Relaxed point defects in SbBiO4 (C2/c)

Each is one defect in a periodic cell, named by the atoms that it adds and removes. Nearby atoms may have rearranged, and its site needn't be the most stable one. Unless it was free, the lattice is the bulk crystal's, which may come from another functional.

O in place of one Sb atom (Bi10O41Sb9, charge -2, atomic moments summing to 0.9 μB), loosely relaxed in r2SCAN:
60
Lattice="7.4614 2.4584 -5.3029 -6.0274 7.3752 -0.0137 4.5934 7.3752 5.3303" pbc="T T T"
Sb 4.519 6.078 -5.298
O 3.013 9.414 -4.407
Bi 7.217 3.711 -3.806
O 4.769 7.189 -3.668
O 4.776 2.238 -3.571
O 7.963 5.485 -2.807
Sb 3.627 8.573 -2.755
O 1.913 7.627 -2.735
Sb 3.798 3.721 -2.602
O 5.55 4.642 -2.521
O -0.564 6.858 -2.484
O 5.419 9.434 -2.507
O 2.676 10.051 -1.753
O 2.72 5.109 -1.669
O 8.785 7.676 -1.673
Bi 0.3 3.734 -1.378
Bi 6.399 6.199 -1.286
Bi 0.112 8.536 -1.294
Bi 6.368 10.958 -1.285
O -1.974 5.05 -1.035
O 4.039 7.586 -1.034
O -1.65 10.254 -0.965
O 4.033 12.429 -1.049
O 1.225 6.92 -0.183
O 1.22 11.836 -0.243
O 7.296 14.176 -0.194
O 1.29 2.111 -0.058
O 7.278 9.372 -0.14
Sb 3.016 6.2 -0.023
Sb 9.109 8.626 0.039
Sb 3.015 11.019 -0.03
O -1.108 2.895 0.191
O 4.846 5.476 0.233
O -1.192 7.883 0.208
O -3.363 9.262 0.22
O 4.813 10.253 0.237
O 4.848 15.188 0.226
O 2.086 4.708 0.945
O 2.049 14.49 0.85
O 2.012 9.629 0.993
O 8.087 12.041 1.003
Bi -0.454 6.285 1.25
Bi -0.439 11.056 1.196
Bi 5.659 13.55 1.337
Bi 5.792 8.59 1.482
O -3.096 9.483 1.572
O 3.342 7.201 1.686
O 3.323 12.061 1.655
O 0.525 12.529 2.438
O 0.518 7.799 2.511
O 6.586 10.286 2.55
Sb 2.235 13.474 2.589
Sb 2.286 3.809 2.694
Sb 2.322 8.574 2.678
O -1.898 11.692 2.832
O 4.147 9.358 2.932
O 1.081 14.836 3.36
O 1.341 9.972 3.669
Bi -0.729 13.555 4.159
O 2.642 7.597 4.398

O in place of one Sb atom (Bi10O41Sb9, charge -4, atomic moments summing to 0.9 μB), loosely relaxed in r2SCAN:
60
Lattice="7.4614 2.4584 -5.3029 -6.0274 7.3752 -0.0137 4.5934 7.3752 5.3303" pbc="T T T"
O 3.072 9.472 -4.378
Bi 7.435 3.755 -4.05
O 4.73 2.2 -3.569
O 4.68 7.171 -3.646
O 8.016 5.458 -2.811
O 1.822 7.705 -2.773
Sb 3.608 8.583 -2.747
Sb 3.804 3.736 -2.607
O 5.527 4.652 -2.58
O -0.647 6.88 -2.541
O 5.461 9.318 -2.493
Sb 3.782 13.59 -2.55
O 2.668 5.122 -1.667
O 8.727 7.682 -1.721
O 2.697 10.09 -1.747
Bi 0.044 8.618 -1.47
Bi 6.2 11.01 -1.436
Bi 0.404 3.609 -1.294
Bi 6.373 6.082 -1.301
O -2.194 5.171 -1.018
O 3.918 7.623 -1.021
O -1.675 10.199 -1.011
O 3.931 12.607 -0.794
O 1.146 11.785 -0.251
O 1.227 2.074 -0.21
O 1.072 6.903 -0.176
O 7.255 9.422 -0.172
O 7.206 14.207 -0.207
Sb 2.917 6.231 -0.036
Sb 9.054 8.654 0.005
Sb 2.946 11.035 0.008
Sb 9.034 13.492 0.012
O -1.445 7.47 0.051
O -1.215 2.999 0.175
O 4.722 5.466 0.182
O 4.768 10.303 0.181
O 4.791 15.229 0.232
O 8.034 7.108 0.806
O -0.986 8.505 0.803
O 1.977 4.774 1.008
O 1.965 9.596 0.964
O 8.032 12.068 1.002
Bi -0.713 11.065 1.24
Bi 5.569 13.553 1.301
Bi 5.827 8.619 1.429
Bi -0.189 6.023 1.469
O 3.266 7.217 1.651
O 3.208 12.022 1.709
O -2.612 9.714 2.029
O 0.412 12.619 2.397
O 6.583 10.317 2.481
O 0.56 7.708 2.555
Sb 2.153 13.476 2.555
Sb 2.312 8.616 2.668
O 4.116 9.378 2.844
O -1.984 12.066 2.877
O 1.051 14.925 3.249
O 1.276 9.993 3.631
Bi -0.78 13.603 4.096
O 2.636 7.614 4.376

Bi in place of one O atom (Bi11O39Sb10, charge +1), loosely relaxed in r2SCAN:
60
Lattice="7.4614 2.4584 -5.3029 -6.0274 7.3752 -0.0137 4.5934 7.3752 5.3303" pbc="T T T"
Sb 4.472 6.148 -5.282
Bi 7.155 3.819 -3.982
O 4.689 2.223 -3.602
O 4.697 7.186 -3.606
O 1.936 7.821 -2.916
Sb 3.696 3.713 -2.67
O 8.004 5.363 -2.734
Sb 3.684 8.644 -2.695
O 5.475 9.447 -2.494
O 5.516 4.456 -2.396
O -0.446 6.897 -2.39
Bi 6.56 7.24 -1.858
O 2.639 5.143 -1.729
O 2.657 9.966 -1.692
O 8.876 7.509 -1.59
Bi 0.348 8.702 -1.535
Bi 0.336 3.691 -1.411
O 3.956 2.663 -1.062
Bi 6.317 10.885 -1.125
O 4.315 12.366 -1.055
O 4.16 7.515 -1.024
O -2.013 5.168 -0.895
O 10.039 9.992 -0.904
Bi 0.385 12.214 -0.382
O 1.323 7.141 -0.277
O 7.174 8.999 -0.274
O 1.213 2.039 -0.233
O 7.275 14.253 -0.221
Sb -3.031 8.631 -0.099
Sb 3.009 6.163 -0.027
Sb 9.104 8.538 0.099
Sb 3.06 11.087 0.06
O -1.181 2.992 0.248
O -1.143 8.099 0.154
O 4.75 10.09 0.24
O 4.898 15.229 0.256
O 4.479 5.077 0.447
O -4.007 7.194 0.888
O 1.848 4.857 1.041
Bi -0.264 6.356 0.97
O 8.063 12.06 0.959
O 2.193 14.364 0.961
O 1.938 9.639 1.114
Bi 5.689 13.525 1.354
Bi 5.61 8.534 1.507
O -2.708 9.685 1.571
O 3.371 7.209 1.668
Bi -0.321 10.521 1.871
O 3.545 12.011 1.907
O 0.612 12.6 2.304
O 6.481 10.332 2.373
O 0.501 7.735 2.487
Sb -3.674 11.037 2.624
Sb 2.3 8.527 2.699
Sb 2.366 13.444 2.688
O -1.903 11.797 2.938
O 4.102 9.304 2.961
O 1.295 14.913 3.565
O 1.343 10.019 3.671
Bi -1.039 13.428 3.988

Bi in place of one O atom (Bi11O39Sb10, charge +3), loosely relaxed in r2SCAN:
60
Lattice="7.4614 2.4584 -5.3029 -6.0274 7.3752 -0.0137 4.5934 7.3752 5.3303" pbc="T T T"
O 3.383 9.706 -4.319
Bi 7.172 3.647 -4.013
O 4.327 7.123 -3.72
O 4.779 2.242 -3.577
O 1.876 7.933 -2.9
O 8.011 5.212 -2.752
Sb 3.718 3.672 -2.648
Bi 6.038 6.517 -2.568
Sb 3.653 8.681 -2.625
Sb 3.689 13.501 -2.578
O 5.513 9.271 -2.511
O 5.503 4.453 -2.353
O -0.389 6.855 -2.271
O 2.669 5.083 -1.667
O 2.668 10.039 -1.617
O 8.711 7.469 -1.534
Bi 0.397 3.675 -1.358
Bi 0.399 8.672 -1.396
Bi 6.389 10.845 -1.265
O 4.148 7.423 -1.083
O 3.992 2.664 -0.944
O -2.03 5.061 -0.867
O 4.18 12.441 -0.938
O 7.184 14.19 -0.358
O 1.189 1.998 -0.208
O 1.38 7.078 -0.209
O 7.264 9.253 -0.119
Sb 3.092 6.095 0.002
Sb -3.041 8.588 -0.049
Sb 9.115 8.652 0.031
Bi 1.014 13.112 -0.007
Sb 3.07 11.059 0.106
O -1.174 8.007 0.242
O 4.802 10.15 0.206
O 4.883 15.259 0.198
O 4.782 5.13 0.31
O -1.278 3.028 0.481
O 1.983 9.625 0.983
O 7.983 12.002 0.951
O 1.957 4.785 1.06
Bi -0.175 6.333 1.092
O 2.309 14.491 1.099
Bi 5.696 13.576 1.341
Bi 5.643 8.608 1.441
Bi -0.749 10.741 1.404
O -2.724 9.682 1.647
O 3.436 7.181 1.661
O 3.527 12.046 1.859
O 0.693 12.717 2.172
O 0.574 7.711 2.494
O 6.507 10.285 2.502
Sb 2.335 8.568 2.619
Sb 2.439 13.459 2.826
O 4.101 9.372 2.913
O -1.954 11.797 2.86
O 1.287 9.957 3.578
O 1.308 14.874 3.653
Bi -1.09 13.448 3.943
O 2.666 7.577 4.339
Sb 1.481 10.953 5.223

Bi in place of one O atom (Bi11O39Sb10, charge +5), loosely relaxed in r2SCAN:
60
Lattice="7.4614 2.4584 -5.3029 -6.0274 7.3752 -0.0137 4.5934 7.3752 5.3303" pbc="T T T"
Bi 6.529 3.45 -4.373
O 3.525 9.578 -4.305
O 4.676 2.253 -3.636
O 4.955 6.829 -3.618
O 8.057 5.368 -2.906
O 2.025 8.028 -2.763
Sb 3.952 8.183 -2.803
Sb 3.666 3.73 -2.662
O 5.548 4.338 -2.488
O 5.433 9.39 -2.479
Bi 2.977 10.904 -2.467
O -0.502 7.092 -2.39
O 2.755 5.255 -1.766
O 8.716 7.656 -1.701
Bi 6.379 6.001 -1.333
Bi 0.425 3.601 -1.247
Bi 0.292 8.648 -1.18
Bi 6.514 10.962 -1.202
O 3.91 12.35 -0.998
O 3.965 2.717 -0.944
O 4.113 7.576 -0.949
O 9.968 10.066 -0.861
O -2.027 5.206 -0.849
O 1.142 1.851 -0.217
O 1.244 6.981 -0.167
O 7.183 9.236 -0.159
O 1.35 11.708 -0.238
Sb -3.048 8.626 -0.093
O -1.293 2.824 0.035
Sb 3.049 6.18 -0.005
O 7.313 14.417 -0.015
Sb 8.98 8.493 0.071
O 4.692 10.184 0.148
O 4.849 5.366 0.223
O -1.238 7.921 0.232
O 4.805 15.227 0.217
Sb 3.088 11.17 0.508
O 2.044 4.725 0.899
O 8.027 12.013 0.88
O 1.996 9.615 0.976
O 2.057 14.381 0.979
Bi -0.323 6.226 1.273
Bi 5.607 8.609 1.405
Bi -0.324 11.099 1.35
Bi 5.705 13.702 1.5
O 3.322 7.138 1.743
O -2.946 9.561 1.768
O 3.53 12.191 2.019
O 0.492 7.802 2.495
O 6.475 10.33 2.456
O 0.591 12.667 2.51
Sb 2.323 3.918 2.643
Sb 2.287 8.568 2.669
O 4.023 9.464 2.819
Sb 2.325 13.6 2.794
O -1.864 11.752 2.925
O 1.184 10.033 3.533
O 1.216 14.988 3.588
Bi -0.991 13.448 3.979
Sb 1.551 11.016 5.2

Bi in place of one O atom (Bi11O39Sb10, charge -1), loosely relaxed in r2SCAN:
60
Lattice="7.4614 2.4584 -5.3029 -6.0274 7.3752 -0.0137 4.5934 7.3752 5.3303" pbc="T T T"
Bi 7.087 3.801 -4.018
O 4.689 7.228 -3.692
O 4.714 2.277 -3.647
O 1.985 7.753 -2.949
Sb 3.648 3.725 -2.761
O 8.017 5.325 -2.798
O 5.327 4.732 -2.734
Sb 3.716 8.637 -2.712
O 5.486 9.476 -2.553
O -0.437 6.83 -2.423
O 2.582 5.106 -1.766
Bi 6.501 6.793 -1.762
O 2.685 9.923 -1.697
O 8.802 7.464 -1.573
Bi 0.44 8.55 -1.47
Bi 0.336 3.674 -1.443
Bi 6.356 10.912 -1.185
O 3.965 2.705 -1.111
O 4.145 7.484 -1.068
O 4.295 12.415 -1.046
O -1.995 5.182 -0.882
Bi 0.304 11.581 -0.593
O 7.246 14.249 -0.266
O 1.215 2.051 -0.229
O 1.312 7.017 -0.224
O 7.211 9.074 -0.231
Sb -3.008 8.672 -0.093
Sb -3 3.689 -0.01
Sb 3.025 6.099 -0.04
Sb 9.076 8.538 0.08
Sb 3.05 11.077 0.079
O -1.176 2.992 0.187
O -1.168 8.032 0.172
O 4.744 10.114 0.229
O 4.871 15.243 0.273
O 4.576 5.124 0.356
O 7.938 12.064 0.843
O -4.02 7.225 0.885
O 1.856 4.816 1.039
O 2.008 9.541 1.047
O 2.153 14.406 1.008
Bi -0.352 6.288 1.155
Bi 5.671 13.51 1.283
Bi 5.622 8.508 1.391
O 3.397 7.169 1.647
O -2.69 9.736 1.563
O 3.463 11.984 1.909
Bi -0.342 10.668 2.036
O 6.468 10.29 2.342
O 0.537 7.73 2.521
O 0.554 12.696 2.549
Sb -3.68 11.062 2.629
Sb 2.341 8.503 2.658
Sb 2.349 13.47 2.715
O 4.147 9.256 2.939
O -1.987 11.977 2.907
O 1.477 10.048 3.628
O 1.321 14.973 3.581
Bi -1.012 13.523 4.02
O 2.594 7.517 4.371

Bi in place of one O atom (Bi11O39Sb10, charge -3), loosely relaxed in r2SCAN:
60
Lattice="7.4614 2.4584 -5.3029 -6.0274 7.3752 -0.0137 4.5934 7.3752 5.3303" pbc="T T T"
O 3.365 9.742 -4.362
Bi 7.11 3.803 -3.977
O 4.694 7.333 -3.789
O 4.839 2.321 -3.598
O 1.931 7.796 -2.938
O 8.137 5.213 -2.765
Sb 3.637 3.71 -2.732
O 5.221 4.784 -2.733
Sb 3.681 8.63 -2.728
Sb 3.777 13.533 -2.607
O 5.441 9.514 -2.535
O -0.438 6.872 -2.397
O 2.521 5.051 -1.705
O 2.706 9.871 -1.634
O 8.836 7.482 -1.469
Bi 0.323 3.67 -1.441
Bi 6.388 7.2 -1.271
Bi 0.422 8.554 -1.32
Bi 6.424 11.019 -1.253
O 4.001 7.391 -1.178
O 3.985 2.626 -1.115
O -1.98 5.08 -0.959
O 4.351 12.445 -1.005
Bi 0.454 11.756 -0.841
O 1.222 2.035 -0.259
O 7.259 14.266 -0.285
O 1.284 6.963 -0.164
O 7.422 9.412 -0.082
Sb 2.99 6.057 -0.02
Sb -3.003 8.661 -0.046
Sb 9.045 13.496 0.023
Sb 9.174 8.618 0.116
Sb 3.102 11.043 0.076
O -1.183 2.991 0.222
O 4.803 10.101 0.223
O 4.559 5.056 0.285
O -1.205 7.942 0.251
O 4.927 15.252 0.272
O 7.877 12.13 0.902
O 1.836 4.816 1.117
O 1.936 9.565 1.066
O 2.167 14.547 1.087
Bi -0.404 6.098 1.287
Bi 5.68 13.524 1.311
Bi 5.707 8.43 1.397
O 3.427 7.201 1.607
O -2.671 9.786 1.558
Bi -0.369 10.734 1.8
O 3.505 12.049 1.864
O 6.475 10.31 2.368
O 0.557 7.645 2.545
O 0.58 12.708 2.462
Sb 2.329 8.501 2.654
Sb 2.373 13.479 2.718
O 4.068 9.35 2.89
O -1.976 12 2.874
O 1.383 9.941 3.696
O 1.336 14.881 3.689
Bi -0.979 13.537 3.984
O 2.719 7.512 4.342

Bi in place of one O atom (Bi11O39Sb10, charge +2, atomic moments summing to 0.8 μB), loosely relaxed in r2SCAN:
60
Lattice="7.4614 2.4584 -5.3029 -6.0274 7.3752 -0.0137 4.5934 7.3752 5.3303" pbc="T T T"
O 3.408 9.716 -4.338
Bi 7.148 3.707 -4.041
O 4.388 7.138 -3.698
O 4.768 2.237 -3.6
O 1.883 7.933 -2.921
Sb 3.724 3.693 -2.671
O 8.017 5.214 -2.743
Sb 3.655 8.69 -2.64
Sb 3.701 13.512 -2.596
Bi 6.135 6.614 -2.458
O 5.511 9.306 -2.502
O 5.506 4.514 -2.387
O -0.414 6.906 -2.313
O 2.657 5.096 -1.697
O 8.732 7.504 -1.589
O 2.665 10.017 -1.61
Bi 0.385 3.686 -1.382
Bi 0.376 8.713 -1.425
Bi 6.394 10.863 -1.23
O 4.156 7.424 -1.086
O 3.999 2.644 -1.027
O 4.211 12.42 -0.969
O -2.035 5.124 -0.86
O 7.203 14.203 -0.327
O 1.197 2.02 -0.223
O 1.377 7.095 -0.241
Sb -3.033 8.623 -0.07
O 7.248 9.218 -0.133
Sb 3.077 6.087 0
Sb 9.088 8.59 0.034
Bi 0.827 12.798 0.017
Sb 3.093 11.046 0.11
O -1.152 8.066 0.24
O 4.808 10.128 0.22
O 4.862 15.224 0.215
O -1.236 3.052 0.416
O 4.664 5.033 0.377
O 8.009 12.019 0.933
O 1.89 4.803 1.044
O 2.008 9.606 1.018
O 2.222 14.418 1.041
Bi -0.174 6.353 1.069
Bi 5.676 8.584 1.448
Bi 5.702 13.569 1.354
O -2.741 9.717 1.599
Bi -0.595 10.624 1.602
O 3.428 7.174 1.665
O 3.526 12.041 1.895
O 0.646 12.705 2.269
O 0.572 7.727 2.498
O 6.504 10.309 2.458
Sb 2.354 8.55 2.646
Sb 2.422 13.481 2.797
O 4.128 9.338 2.933
O -1.966 11.823 2.886
O 1.339 9.981 3.594
O 1.308 14.91 3.626
Bi -1.109 13.446 3.956
O 2.649 7.549 4.36
Sb 1.52 10.989 5.241

Bi in place of one O atom (Bi11O39Sb10, charge +4, atomic moments summing to 0.8 μB), loosely relaxed in r2SCAN:
60
Lattice="7.4614 2.4584 -5.3029 -6.0274 7.3752 -0.0137 4.5934 7.3752 5.3303" pbc="T T T"
O 3.368 9.708 -4.313
Bi 7.157 3.636 -4.022
O 4.352 7.139 -3.728
O 4.78 2.229 -3.565
O 1.883 7.942 -2.897
O 7.99 5.218 -2.776
Sb 3.727 3.67 -2.641
Bi 6.018 6.493 -2.56
Sb 3.661 8.692 -2.627
Sb 3.66 13.502 -2.592
O 5.523 9.28 -2.513
O 5.511 4.432 -2.334
O -0.403 6.848 -2.304
O 2.68 5.09 -1.668
O 2.675 10.056 -1.599
O 8.693 7.463 -1.53
Bi 0.372 8.662 -1.411
Bi 0.425 3.677 -1.33
Bi 6.454 10.843 -1.28
O 4.138 7.445 -1.089
O 3.984 2.68 -0.912
O -2.013 5.046 -0.888
O 4.077 12.442 -0.91
O 7.19 14.19 -0.347
O 1.178 1.988 -0.214
O 1.359 7.078 -0.215
O 7.281 9.26 -0.118
Sb 3.083 6.123 -0.007
Sb -3.052 8.583 -0.042
Sb 9.123 8.652 0.03
Bi 1.036 13.078 0.021
Sb 3.186 10.964 0.113
O -1.185 7.992 0.231
O 4.889 10.113 0.211
O 4.877 15.239 0.2
O 4.812 5.205 0.312
O -1.278 3.043 0.509
O 1.967 4.788 1.045
O 1.973 9.669 0.969
O 7.997 12.005 0.958
Bi -0.186 6.328 1.1
O 2.236 14.526 1.107
Bi -0.798 10.739 1.365
Bi 5.727 13.575 1.354
Bi 5.698 8.589 1.489
O 3.43 7.206 1.651
O -2.748 9.67 1.659
O 3.466 12.069 1.774
O 0.697 12.695 2.167
O 0.587 7.723 2.482
O 6.522 10.282 2.523
Sb 2.348 8.581 2.622
Sb 2.422 13.467 2.828
O 4.103 9.408 2.886
O -1.973 11.766 2.869
O 1.286 9.95 3.579
O 1.291 14.875 3.655
Bi -1.111 13.429 3.944
O 2.68 7.579 4.34
Sb 1.488 10.954 5.219

Bi in place of one O atom (Bi11O39Sb10, charge -2, atomic moments summing to 0.8 μB), loosely relaxed in r2SCAN:
60
Lattice="7.4614 2.4584 -5.3029 -6.0274 7.3752 -0.0137 4.5934 7.3752 5.3303" pbc="T T T"
O 3.365 9.722 -4.384
Bi 7.143 3.788 -4.064
O 4.686 7.299 -3.755
O 4.844 2.283 -3.59
O 1.918 7.799 -2.927
O 8.095 5.176 -2.754
Sb 3.669 3.689 -2.719
O 5.345 4.646 -2.682
Sb 3.665 8.629 -2.729
Sb 3.746 13.508 -2.604
O 5.41 9.53 -2.525
O -0.438 6.887 -2.396
O 2.58 5.042 -1.682
O 2.669 9.889 -1.658
Bi 0.318 3.687 -1.463
O 8.834 7.492 -1.491
Bi 6.376 7.344 -1.284
Bi 0.419 8.57 -1.32
O 3.999 7.407 -1.15
Bi 6.402 11.01 -1.233
O 4.001 2.617 -1.097
O -1.993 5.095 -0.955
O 4.343 12.439 -1.012
Bi 0.45 11.977 -0.781
O 1.229 2.038 -0.279
O 7.258 14.255 -0.287
O 1.282 6.962 -0.174
Sb -3.002 8.645 -0.055
O 7.436 9.431 -0.076
Sb 2.997 6.062 -0.001
Sb 9.045 13.503 0.017
Sb 9.182 8.611 0.108
Sb 3.096 11.042 0.077
O -1.183 2.988 0.201
O -1.197 7.946 0.247
O 4.805 10.101 0.222
O 4.566 5.052 0.334
O 4.938 15.247 0.253
O 7.937 12.128 0.942
O 1.835 4.8 1.112
O 1.929 9.563 1.057
O 2.178 14.526 1.056
Bi -0.396 6.104 1.258
Bi 5.683 13.529 1.317
Bi 5.699 8.441 1.437
O 3.414 7.191 1.627
O -2.69 9.765 1.565
Bi -0.426 10.716 1.791
O 3.53 12.044 1.881
O 6.488 10.321 2.374
O 0.589 12.681 2.399
O 0.538 7.654 2.537
Sb 2.311 8.511 2.659
Sb 2.376 13.473 2.702
O 4.057 9.362 2.883
O -1.978 11.948 2.887
O 1.342 9.952 3.683
O 1.331 14.88 3.666
Bi -0.985 13.512 3.964
O 2.718 7.523 4.348

Bi in place of one Sb atom (Bi11O40Sb9, charge -2), loosely relaxed in r2SCAN:
60
Lattice="7.4614 2.4584 -5.3029 -6.0274 7.3752 -0.0137 4.5934 7.3752 5.3303" pbc="T T T"
O 3.105 9.462 -4.301
Bi 7.098 3.778 -3.988
O 4.721 7.192 -3.661
O 4.72 2.276 -3.634
O 8.023 5.386 -2.811
O 1.938 7.624 -2.752
Sb 3.673 8.548 -2.672
Sb 3.786 3.744 -2.633
O 5.524 4.667 -2.551
Sb 3.788 13.549 -2.572
O -0.56 6.907 -2.494
O 5.483 9.378 -2.528
O 8.794 7.651 -1.708
O 2.741 10.018 -1.671
O 2.741 5.102 -1.643
Bi 0.28 3.685 -1.35
Bi 6.302 11.012 -1.377
Bi 6.455 6.13 -1.287
Bi 0.365 8.517 -1.319
O -2.121 5.186 -0.987
O 4.071 7.563 -0.973
O -1.675 10.204 -1.018
O 3.978 12.573 -0.815
O 0.963 2.071 -0.227
O 1.288 6.869 -0.164
O 7.24 9.373 -0.198
O 1.198 11.788 -0.226
O 7.178 14.238 -0.215
Sb 3.065 6.137 0.02
Bi -3.014 8.605 -0.006
Sb 9.054 8.637 0.007
Sb 3 11.033 0.019
Sb 8.989 13.534 0.005
O -1.287 2.969 0.163
O 4.876 5.43 0.24
O -0.961 7.764 0.221
O 4.814 10.294 0.222
O 4.829 15.257 0.238
O 2.05 14.47 0.827
O 2.121 4.652 0.987
O 1.967 9.596 0.958
O 7.987 12.106 0.998
Bi -0.276 6.152 1.348
Bi -0.442 11.066 1.298
Bi 5.602 13.539 1.313
Bi 5.752 8.657 1.403
O 3.338 7.191 1.711
O 3.26 12.02 1.734
O -2.577 9.655 2.008
O 0.481 12.652 2.431
O 0.522 7.782 2.517
O 6.569 10.295 2.548
Sb 2.239 13.498 2.586
Sb 2.297 8.606 2.664
O 4.071 9.431 2.812
O -1.917 11.941 2.886
O 1.149 14.939 3.307
O 1.257 10.022 3.617
Bi -0.992 13.523 4.023
O 2.627 7.615 4.37

Sb in place of one O atom (Bi10O39Sb11, charge +1), loosely relaxed in r2SCAN:
60
Lattice="7.4614 2.4584 -5.3029 -6.0274 7.3752 -0.0137 4.5934 7.3752 5.3303" pbc="T T T"
Sb 4.484 6.152 -5.269
Bi 7.213 3.808 -3.993
O 4.698 2.237 -3.587
O 4.714 7.184 -3.601
O 1.948 7.798 -2.903
O 8.021 5.385 -2.761
Sb 3.666 3.693 -2.671
Sb 3.696 8.633 -2.689
O 5.474 9.456 -2.518
O -0.441 6.89 -2.404
O 5.509 4.434 -2.324
Bi 6.633 7.15 -1.799
O 2.64 5.14 -1.727
O 2.65 9.974 -1.719
O 8.893 7.508 -1.582
Bi 0.361 8.678 -1.528
Bi 0.313 3.691 -1.418
Bi 6.288 10.882 -1.143
O 4.303 12.395 -1.053
O 3.935 2.677 -1.044
O 4.145 7.529 -1.015
O -1.993 5.163 -0.897
O 10.046 9.995 -0.899
Sb 0.21 12.112 -0.454
O 1.293 7.127 -0.261
O 7.182 9.016 -0.273
O 1.212 2.035 -0.235
O 7.282 14.246 -0.218
Sb -3.028 8.625 -0.089
Sb 2.99 6.183 -0.041
Sb 3.004 11.131 0.023
O -1.153 8.069 0.141
Sb 9.11 8.551 0.11
O 4.709 10.114 0.221
O -1.174 2.981 0.261
O 4.906 15.242 0.265
O 4.527 5.149 0.404
O -4.023 7.189 0.889
O 1.886 4.856 1.033
Bi -0.301 6.345 1.022
O 8.085 12.061 0.976
O 2.185 14.39 0.966
O 1.923 9.659 1.124
Bi 5.682 13.526 1.341
Bi 5.572 8.544 1.461
O -2.704 9.669 1.58
O 3.363 7.217 1.656
Bi -0.239 10.536 1.898
O 3.515 12.017 1.885
O 6.46 10.328 2.362
O 0.609 12.599 2.354
O 0.501 7.746 2.494
Sb -3.645 11.045 2.613
Sb 2.299 8.524 2.705
Sb 2.365 13.454 2.684
O -1.889 11.824 2.908
O 4.097 9.301 2.956
O 1.298 14.915 3.573
O 1.365 10.02 3.687
Bi -1.011 13.431 3.986

Sb in place of one O atom (Bi10O39Sb11, charge +3), loosely relaxed in r2SCAN:
60
Lattice="7.4614 2.4584 -5.3029 -6.0274 7.3752 -0.0137 4.5934 7.3752 5.3303" pbc="T T T"
Bi 7.128 3.774 -3.963
O 4.441 7.092 -3.602
O 4.757 2.194 -3.52
O 1.832 7.92 -2.914
O 8.066 5.367 -2.788
Sb 3.585 8.73 -2.729
Sb 3.696 3.667 -2.65
O 5.462 9.271 -2.478
O 5.486 4.465 -2.434
O -0.452 6.87 -2.356
Bi 5.653 6.515 -1.806
O 2.719 5.177 -1.747
O 2.678 10.069 -1.659
O 8.796 7.496 -1.574
Bi 0.293 3.65 -1.377
Bi 0.315 8.611 -1.357
Bi 6.447 10.841 -1.273
O 3.876 7.628 -1.019
O 4.005 12.711 -0.988
O 4.009 2.728 -0.928
O -2.094 5.146 -0.781
Sb 2.033 13.059 -0.56
O 7.205 14.182 -0.264
O 1.205 2.016 -0.201
O 1.168 6.947 -0.207
Sb -3.023 8.638 -0.062
O 7.282 9.207 -0.099
Sb 2.933 6.171 -0.004
Sb 8.979 13.407 -0.013
O 4.796 5.501 0.091
Sb 9.156 8.661 0.078
O -1.235 7.876 0.194
O 4.875 10.06 0.249
O 4.898 15.232 0.196
O -1.241 2.955 0.268
Sb 3.078 10.702 0.296
O 1.959 4.716 0.91
O -4.065 7.194 0.856
O 7.999 11.958 0.933
O 1.862 9.369 1.003
O 2.362 14.371 0.992
Bi -0.399 6.191 1.198
Bi -0.499 11.189 1.227
Bi 5.683 13.561 1.379
Bi 5.746 8.521 1.532
O -2.609 9.659 1.639
O 3.305 7.094 1.72
O 3.471 11.937 2.017
O 0.612 12.74 2.342
Sb 2.406 3.725 2.519
O 6.504 10.261 2.516
O 0.513 7.603 2.583
Sb 2.276 8.476 2.713
O -1.854 11.913 2.719
O 4.057 9.339 2.833
Sb 2.387 13.426 2.824
O 1.265 9.95 3.602
O 1.334 14.972 3.558
Bi -0.976 13.461 4.035
O 2.67 7.606 4.436

Sb in place of one O atom (Bi10O39Sb11, charge +5), loosely relaxed in r2SCAN:
60
Lattice="7.4614 2.4584 -5.3029 -6.0274 7.3752 -0.0137 4.5934 7.3752 5.3303" pbc="T T T"
Bi 6.616 3.498 -4.325
O 3.462 9.685 -4.255
O 4.701 2.25 -3.628
O 4.915 6.893 -3.606
O 8.139 5.183 -2.856
O 1.983 7.973 -2.787
Sb 3.678 3.724 -2.672
Sb 3.891 8.211 -2.746
O 5.546 4.359 -2.503
O 5.339 9.49 -2.465
Sb 3.251 10.926 -2.48
O -0.51 7.06 -2.414
O 2.753 5.243 -1.769
O 8.676 7.632 -1.694
Bi 0.403 3.624 -1.293
Bi 6.391 5.968 -1.312
Bi 0.307 8.634 -1.223
Bi 6.585 11.012 -1.127
O 3.98 2.73 -0.952
O 3.946 12.32 -1.046
O -2.028 5.22 -0.861
O 4.087 7.584 -0.914
O 9.98 10.062 -0.855
O 1.15 1.903 -0.242
O 1.219 6.96 -0.169
O 7.194 9.24 -0.157
O 1.318 11.726 -0.175
Sb -3.056 8.643 -0.143
Sb 3.03 6.161 -0.002
O 7.306 14.417 -0.025
O -1.271 2.868 0.075
Sb 8.994 8.506 0.076
O 4.837 5.351 0.212
O -1.258 7.928 0.206
O 4.751 10.228 0.211
O 4.791 15.179 0.185
Sb 3.069 11.115 0.445
O 1.999 4.704 0.889
O 8.03 12.014 0.869
O 1.997 9.571 0.965
O 2.04 14.397 0.969
Bi -0.366 6.264 1.278
Bi 5.619 8.6 1.41
Bi -0.323 11.087 1.358
Bi 5.683 13.663 1.472
O 3.297 7.099 1.754
O -2.916 9.57 1.751
O 3.474 12.154 1.965
O 0.475 7.819 2.512
O 6.494 10.314 2.454
O 0.562 12.671 2.514
Sb 2.301 3.934 2.636
Sb 2.291 8.551 2.677
O 4.031 9.427 2.835
Sb 2.31 13.579 2.762
O -1.889 11.766 2.906
O 1.21 10.038 3.547
O 1.204 14.977 3.571
Bi -1.022 13.447 3.975
Sb 1.562 11.041 5.216
